Relaxed structures: Pm-3m ErMg(111) on Fm-3m Cu(111)

3 cells of ErMg(111) on 13 of Cu(111), with [1-21] along [3-41]; the film is strained by −0.9% and −0.9% in the plane and +0.4% along its normal. The learned potential PET-MAD placed the film on the substrate, for up to three pairs of terminations. DFT then relaxed up to 6 Å on each side of the interface, with the rest of the substrate held and the rest of the film rigid, and the same atoms of each slab alone.

The interface (78 Cu, 18 Er and 18 Mg atoms), relaxed in r2SCAN+rVV10:
114
Lattice="-2.5239 8.7432 0 -6.3098 -6.5574 0 0 0 38.4" pbc="T T F"
Cu -6.309 -3.648 7.276
Cu -3.785 -3.648 7.276
Cu -7.571 -1.462 7.276
Cu -5.047 -1.462 7.276
Cu -2.523 -1.462 7.276
Cu -6.309 0.724 7.276
Cu -3.785 0.724 7.276
Cu -1.261 0.724 7.276
Cu -7.571 2.909 7.276
Cu -5.047 2.909 7.276
Cu -2.523 2.909 7.276
Cu -3.785 5.095 7.276
Cu -2.523 7.281 7.276
Cu -6.31 -5.106 9.303
Cu -5.048 -2.92 9.303
Cu -6.31 -0.734 9.303
Cu -3.786 -0.734 9.303
Cu -1.262 -0.734 9.303
Cu -7.572 1.452 9.303
Cu -5.048 1.452 9.303
Cu -2.524 1.452 9.303
Cu -6.31 3.638 9.303
Cu -3.786 3.638 9.303
Cu -1.262 3.638 9.303
Cu -5.048 5.823 9.303
Cu -2.524 5.823 9.303
Cu -5.043 -4.369 11.336
Cu -6.305 -2.184 11.336
Cu -3.781 -2.184 11.336
Cu -7.567 0.002 11.336
Cu -5.043 0.002 11.336
Cu -2.519 0.002 11.336
Cu -8.829 2.188 11.336
Cu -6.305 2.188 11.336
Cu -3.781 2.188 11.336
Cu -1.257 2.188 11.336
Cu -5.043 4.374 11.336
Cu -2.519 4.374 11.336
Cu -3.781 6.559 11.336
Cu -6.3 -3.643 13.387
Cu -3.785 -3.63 13.374
Cu -7.568 -1.457 13.38
Cu -5.05 -1.442 13.388
Cu -2.534 -1.446 13.385
Cu -6.303 0.746 13.379
Cu -3.781 0.742 13.402
Cu -1.266 0.742 13.4
Cu -7.577 2.923 13.393
Cu -5.045 2.935 13.382
Cu -2.523 2.917 13.403
Cu -3.785 5.106 13.386
Cu -2.533 7.299 13.38
Cu -5.035 -2.88 15.426
Cu -6.342 -0.689 15.417
Cu -1.318 -0.726 15.421
Cu -7.577 1.447 15.417
Cu -5.049 1.536 15.415
Cu -1.221 3.632 15.425
Cu -6.336 3.679 15.421
Cu -5.053 5.833 15.419
Cu -2.507 5.861 15.403
Cu -6.319 -5.101 15.458
Cu -3.813 -0.695 15.455
Cu -2.534 1.477 15.499
Cu -3.771 3.676 15.454
Cu -5.14 0.179 17.387
Cu -2.339 4.428 17.39
Cu -2.584 8.619 17.382
Cu -5.057 -4.257 17.509
Cu -3.695 -2.177 17.494
Cu -6.209 -2.052 17.465
Cu -6.419 2.257 17.463
Cu -5.093 4.36 17.484
Cu -3.734 6.476 17.46
Cu -2.549 0.026 17.612
Cu -1.233 2.186 17.611
Cu -3.766 2.261 17.61
Cu -7.561 0.04 18.356
Mg -5.786 -5.664 19.504
Mg -4.559 -0.886 19.497
Mg -3.553 4.393 19.5
Er -6.89 -2.807 20.044
Er -5.483 2.018 20.05
Er -1.54 -1.361 20.05
Mg -3.789 -3.64 21.07
Mg -2.517 1.469 21.161
Mg -7.569 0.004 21.318
Er -5.875 -5.786 22.522
Er -4.587 -0.751 22.52
Er -3.399 4.366 22.521
Mg -6.746 -2.886 23.445
Mg -1.645 -1.448 23.455
Mg -5.474 2.161 23.453
Er -3.773 -3.642 24.569
Er -7.559 0.001 24.569
Er -2.511 1.458 24.569
Mg -5.876 -5.828 25.656
Mg -4.614 -0.728 25.656
Mg -3.352 4.373 25.656
Er -6.715 -2.911 26.747
Er -1.667 -1.454 26.747
Er -5.453 2.189 26.747
Mg -3.771 -3.644 27.873
Mg -7.557 -0.001 27.873
Mg -2.509 1.456 27.873
Er -5.87 -5.83 29.013
Er -4.608 -0.729 29.013
Er -3.346 4.371 29.013
Mg -6.712 -2.918 30.024
Mg -1.665 -1.461 30.024
Mg -5.45 2.182 30.024
Er -3.766 -3.643 31.084
Er -7.552 0 31.084
Er -2.505 1.457 31.084

The strained slab of Pm-3m ErMg(111) alone (18 Er and 18 Mg atoms), relaxed in r2SCAN+rVV10:
36
Lattice="-2.5239 8.7432 0 -6.3098 -6.5574 0 0 0 25.6" pbc="T T F"
Mg -5.887 -5.828 6.947
Mg -4.625 -0.727 6.947
Mg -3.363 4.373 6.947
Er -6.734 -2.912 8.094
Er -1.686 -1.454 8.094
Er -5.472 2.189 8.094
Mg -3.781 -3.642 8.794
Mg -7.567 0.001 8.794
Mg -2.519 1.458 8.794
Er -5.883 -5.828 10.023
Er -4.621 -0.728 10.023
Er -3.359 4.372 10.023
Mg -6.728 -2.912 11.209
Mg -1.68 -1.455 11.209
Mg -5.466 2.188 11.209
Er -3.781 -3.641 12.192
Er -7.567 0.002 12.192
Er -2.519 1.459 12.192
Mg -5.884 -5.827 13.279
Mg -4.622 -0.727 13.279
Mg -3.36 4.374 13.279
Er -6.723 -2.91 14.37
Er -1.675 -1.453 14.37
Er -5.461 2.19 14.37
Mg -3.779 -3.643 15.496
Mg -7.564 0 15.496
Mg -2.517 1.457 15.496
Er -5.878 -5.829 16.636
Er -4.616 -0.728 16.636
Er -3.354 4.372 16.636
Mg -6.72 -2.917 17.647
Mg -1.672 -1.46 17.647
Mg -5.458 2.183 17.647
Er -3.774 -3.642 18.706
Er -7.56 0.001 18.706
Er -2.512 1.458 18.706

The interface (78 Cu, 18 Er and 18 Mg atoms), relaxed in r2SCAN+rVV10:
114
Lattice="-2.5239 8.7432 0 -6.3098 -6.5574 0 0 0 38.4" pbc="T T F"
Cu -6.309 -3.648 7.304
Cu -3.785 -3.648 7.304
Cu -7.571 -1.462 7.304
Cu -5.047 -1.462 7.304
Cu -2.523 -1.462 7.304
Cu -6.309 0.724 7.304
Cu -3.785 0.724 7.304
Cu -1.261 0.724 7.304
Cu -7.571 2.909 7.304
Cu -5.047 2.909 7.304
Cu -2.523 2.909 7.304
Cu -3.785 5.095 7.304
Cu -2.523 7.281 7.304
Cu -6.31 -5.106 9.332
Cu -5.048 -2.92 9.332
Cu -6.31 -0.734 9.332
Cu -3.786 -0.734 9.332
Cu -1.262 -0.734 9.332
Cu -7.572 1.452 9.332
Cu -5.048 1.452 9.332
Cu -2.524 1.452 9.332
Cu -6.31 3.638 9.332
Cu -3.786 3.638 9.332
Cu -1.262 3.638 9.332
Cu -5.048 5.823 9.332
Cu -2.524 5.823 9.332
Cu -5.043 -4.369 11.364
Cu -6.305 -2.184 11.364
Cu -3.781 -2.184 11.364
Cu -7.567 0.002 11.364
Cu -5.043 0.002 11.364
Cu -2.519 0.002 11.364
Cu -8.829 2.188 11.364
Cu -6.305 2.188 11.364
Cu -3.781 2.188 11.364
Cu -1.257 2.188 11.364
Cu -5.043 4.374 11.364
Cu -2.519 4.374 11.364
Cu -3.781 6.559 11.364
Cu -6.289 -3.648 13.394
Cu -3.767 -3.643 13.438
Cu -2.546 -1.465 13.444
Cu -7.576 -1.439 13.414
Cu -5.057 -1.431 13.41
Cu -6.312 0.736 13.445
Cu -3.792 0.73 13.42
Cu -1.282 0.726 13.4
Cu -7.568 2.918 13.42
Cu -5.063 2.909 13.413
Cu -2.529 2.944 13.389
Cu -3.793 5.132 13.441
Cu -2.509 7.296 13.408
Cu -6.38 -5.135 15.421
Cu -5.024 -2.827 15.407
Cu -1.235 -0.765 15.412
Cu -2.548 1.568 15.403
Cu -1.188 3.629 15.393
Cu -3.872 3.655 15.413
Cu -6.346 -0.703 15.514
Cu -3.8 -0.711 15.511
Cu -7.562 1.489 15.517
Cu -5.046 1.452 15.497
Cu -6.314 3.654 15.496
Cu -2.535 5.876 15.486
Cu -5.061 5.841 15.623
Cu -2.368 0.143 17.248
Cu -2.516 4.257 17.208
Cu -5.181 -4.256 17.254
Cu -6.274 -6.478 17.588
Cu -6.381 -2.16 17.587
Cu -5.1 -0.01 17.594
Cu -6.238 2.192 17.587
Cu -3.738 2.174 17.602
Cu -3.824 -2.211 17.742
Cu -7.584 0.089 17.652
Cu -4.985 4.398 17.807
Cu -3.823 6.641 17.764
Cu -1.248 2.199 18.418
Er -3.266 -0.058 19.566
Er -7.221 3.71 19.577
Er -2.238 4.943 19.569
Mg -5.521 -2.159 20.103
Mg -4.316 2.811 20.144
Mg -2.895 7.937 20.107
Er -6.352 0.658 21.319
Er -5.09 5.788 21.336
Er -1.285 2.134 21.379
Mg -3.422 -0.051 22.604
Mg -7.159 3.556 22.61
Mg -2.123 5.063 22.606
Er -5.494 -2.254 23.397
Er -4.228 2.868 23.407
Er -2.997 7.96 23.399
Mg -6.348 0.672 24.607
Mg -1.301 2.129 24.607
Mg -5.087 5.772 24.607
Er -3.404 -0.056 25.693
Er -7.19 3.587 25.693
Er -2.142 5.044 25.693
Mg -5.506 -2.246 26.742
Mg -4.244 2.854 26.742
Mg -2.982 7.954 26.742
Er -6.343 0.672 27.917
Er -1.295 2.13 27.917
Er -5.081 5.773 27.917
Mg -3.396 -0.058 29.135
Mg -7.181 3.585 29.135
Mg -2.134 5.042 29.135
Er -5.5 -2.243 29.945
Er -4.238 2.857 29.945
Er -2.976 7.957 29.945
Mg -6.342 0.671 30.995
Mg -1.294 2.128 30.995
Mg -5.08 5.771 30.995

The strained slab of Pm-3m ErMg(111) alone (18 Er and 18 Mg atoms), relaxed in r2SCAN+rVV10:
36
Lattice="-2.5239 8.7432 0 -6.3098 -6.5574 0 0 0 25.6" pbc="T T F"
Er -3.411 -0.06 7.049
Er -7.198 3.584 7.049
Er -2.148 5.04 7.049
Mg -5.501 -2.248 8.043
Mg -4.239 2.851 8.043
Mg -2.978 7.952 8.042
Er -6.357 0.669 9.062
Er -1.307 2.126 9.064
Er -5.094 5.77 9.062
Mg -3.403 -0.061 10.2
Mg -7.188 3.582 10.201
Mg -2.141 5.038 10.201
Er -5.503 -2.246 11.267
Er -4.242 2.854 11.268
Er -2.98 7.954 11.267
Mg -6.354 0.671 12.326
Mg -1.306 2.128 12.326
Mg -5.092 5.771 12.326
Er -3.409 -0.058 13.413
Er -7.195 3.585 13.413
Er -2.147 5.042 13.413
Mg -5.512 -2.248 14.461
Mg -4.25 2.852 14.461
Mg -2.988 7.953 14.461
Er -6.349 0.671 15.636
Er -1.301 2.128 15.636
Er -5.087 5.771 15.636
Mg -3.401 -0.06 16.854
Mg -7.187 3.583 16.854
Mg -2.139 5.041 16.854
Er -5.505 -2.245 17.664
Er -4.243 2.856 17.664
Er -2.981 7.956 17.664
Mg -6.348 0.669 18.715
Mg -1.3 2.126 18.715
Mg -5.086 5.769 18.715
